Relaxed surfaces of CeY3N4 (Pm-3m)

Miller indices refer to the conventional cell with roughly a = 4.9 Å. A slab's termination, or an adsorbate's site, needn't be the most stable one. Unless it was free, the lattice is the bulk crystal's, which may come from another functional.

A (100) slab (6 Ce, 24 N and 18 Y atoms), relaxed in r2SCAN with the first 16 atoms held:
48
Lattice="6.988 0 0 0 6.988 0 0 0 27.9332" pbc="T T F"
N 0 0 12.731
N 3.494 0 12.731
Y 1.747 1.747 12.731
Y 5.241 1.747 12.731
N 0 3.494 12.731
N 3.494 3.494 12.731
Y 1.747 5.241 12.731
Y 5.241 5.241 12.731
Ce 0 0 15.202
Y 3.494 0 15.202
N 1.747 1.747 15.202
N 5.241 1.747 15.202
Y 0 3.494 15.202
Ce 3.494 3.494 15.202
N 1.747 5.241 15.202
N 5.241 5.241 15.202
N 0 0 7.927
N 3.494 0 7.872
Y 1.747 1.747 7.855
Y 5.241 1.747 7.855
N 0 3.494 7.872
N 3.494 3.494 7.927
Y 1.747 5.241 7.855
Y 5.241 5.241 7.855
N 1.747 1.747 10.206
N 5.241 1.747 10.206
N 1.747 5.241 10.206
N 5.241 5.241 10.206
Ce 0 0 10.264
Y 3.494 0 10.266
Y 0 3.494 10.266
Ce 3.494 3.494 10.264
N 0 0 17.749
N 3.494 0 17.704
Y 1.747 1.747 17.668
Y 5.241 1.747 17.668
N 0 3.494 17.704
N 3.494 3.494 17.749
Y 1.747 5.241 17.668
Y 5.241 5.241 17.668
Y 3.494 0 19.984
N 1.747 1.747 20.031
N 5.241 1.747 20.031
Y 0 3.494 19.984
N 1.747 5.241 20.031
N 5.241 5.241 20.031
Ce 0 0 20.208
Ce 3.494 3.494 20.208
